Relaxed crystal structures

Ba2SrMoO6 (I4/m), relaxed in r2SCAN:
{"group": "I4/m", "cell": {"a": 6.015, "c": 8.695}, "sites": [["Ba", "4d", 0, 0.5, 0.25], ["Sr", "2a", 0, 0, 0], ["Mo", "2b", 0, 0, 0.5], ["O", "4e", 0, 0, 0.2779], ["O", "8h", 0.2265, 0.3344, 0]]}

Ra2PbMoO6 (I4/m), relaxed in r2SCAN:
{"group": "I4/m", "cell": {"a": 6.134, "c": 8.831}, "sites": [["Ra", "4d", 0, 0.5, 0.25], ["Pb", "2a", 0, 0, 0], ["Mo", "2b", 0, 0, 0.5], ["O", "4e", 0, 0, 0.2812], ["O", "8h", 0.2381, 0.327, 0]]}

Ra2BaMoO6 (I4/m), relaxed in r2SCAN:
{"group": "I4/m", "cell": {"a": 6.213, "c": 9.019}, "sites": [["Ra", "4d", 0, 0.5, 0.25], ["Ba", "2a", 0, 0, 0], ["Mo", "2b", 0, 0, 0.5], ["O", "4e", 0, 0, 0.2848], ["O", "8h", 0.2298, 0.348, 0]]}

Cs2ThMoO6 (Fm-3m), relaxed in r2SCAN:
{"group": "Fm-3m", "cell": {"a": 8.62}, "sites": [["Cs", "8c", 0.25, 0.25, 0.25], ["Th", "4a", 0, 0, 0], ["Mo", "4b", 0.5, 0.5, 0.5], ["O", "24e", 0.2743, 0, 0]]}

Ba2SrMoO6 (I4/m), relaxed in HSE06:
{"group": "I4/m", "cell": {"a": 6.005, "c": 8.663}, "sites": [["Ba", "4d", 0, 0.5, 0.25], ["Sr", "2a", 0, 0, 0], ["Mo", "2b", 0, 0, 0.5], ["O", "4e", 0, 0, 0.2787], ["O", "8h", 0.2278, 0.3353, 0]]}
